Relaxed structures: CdSe/Cd0.875Mg0.125Se on ZnTe(001)

Each layer is strained to the substrate's lattice, and an alloy is one quasirandom cell.

A superlattice of the two layers (Cd45Mg3Se48), relaxed in r2SCAN:
96
Lattice="8.6083 0 0 0 8.6083 0 0 0 36.764" pbc="T T T"
Cd 0.001 0.001 0.755
Cd 4.302 0.002 0.77
Cd 0.001 4.301 0.77
Cd 4.301 4.301 0.776
Se 2.147 0.001 2.304
Se 6.46 0.001 2.301
Se 2.149 4.304 2.313
Se 6.457 4.303 2.308
Cd 2.15 2.151 3.847
Cd 6.457 2.151 3.845
Cd 2.15 6.458 3.846
Cd 6.457 6.458 3.843
Se 4.304 2.151 5.384
Se 8.607 2.152 5.386
Se 4.304 6.457 5.382
Se 8.607 6.457 5.384
Cd -0.001 0 6.924
Cd 4.304 0 6.923
Cd 4.304 4.304 6.923
Cd 8.607 4.305 6.924
Se 2.151 0 8.463
Se 6.456 0 8.463
Se 2.151 4.304 8.464
Se 6.456 4.304 8.465
Cd 2.15 2.151 10.004
Cd 6.457 2.151 10.004
Cd 2.15 6.458 10.004
Cd 6.457 6.458 10.005
Se 0 2.147 11.548
Se 4.304 2.149 11.542
Se 0 6.461 11.549
Se 4.304 6.459 11.542
Cd -0.001 0 13.101
Cd 4.304 0 13.087
Cd 0 4.304 13.081
Cd 4.304 4.304 13.077
Se 2.159 0.001 14.637
Se 6.448 0.001 14.638
Se 2.154 4.303 14.617
Se 6.454 4.303 14.618
Cd 2.167 2.159 16.171
Cd 6.441 2.159 16.172
Cd 2.168 6.448 16.165
Cd 6.44 6.448 16.167
Se 0.001 2.155 17.687
Se 4.304 2.209 17.737
Se 4.303 6.392 17.736
Se 0.001 6.453 17.684
Cd 0.001 4.305 19.229
Mg 4.301 4.299 19.223
Cd 0.002 8.607 19.215
Cd 4.306 8.604 19.2
Se 2.156 0.005 20.748
Se 6.455 0.005 20.743
Se 2.205 4.3 20.704
Se 6.401 4.303 20.696
Cd 2.157 2.164 22.276
Cd 6.455 2.167 22.265
Cd 2.158 6.445 22.261
Cd 6.454 6.446 22.256
Se 4.312 2.155 23.817
Se 8.603 2.156 23.81
Se 4.308 6.458 23.801
Se 8.607 6.455 23.791
Cd 4.319 4.313 25.344
Cd 8.596 4.313 25.344
Cd 4.32 8.606 25.345
Cd 8.596 8.604 25.347
Se 2.154 4.31 26.858
Se 6.457 4.36 26.904
Se 2.158 8.607 26.869
Se 6.454 8.555 26.914
Cd 2.168 2.159 28.393
Cd 6.444 2.157 28.379
Cd 2.166 6.455 28.41
Mg 6.441 6.451 28.388
Se 4.309 2.207 29.948
Se 8.607 2.156 29.901
Se 4.363 6.398 29.9
Se 8.551 6.456 29.851
Mg 4.307 4.316 31.41
Cd 8.6 4.322 31.42
Cd 4.313 8.592 31.392
Cd 8.603 8.594 31.407
Se 2.203 4.313 32.88
Se 6.398 4.308 32.897
Se 2.156 8.6 32.927
Se 6.455 8.607 32.947
Cd 2.157 2.166 34.439
Cd 6.45 2.169 34.456
Cd 2.158 6.442 34.456
Cd 6.45 6.442 34.463
Se 0.005 2.16 35.98
Se 4.298 2.155 35.996
Se 0.002 6.448 35.988
Se 4.301 6.453 36.006
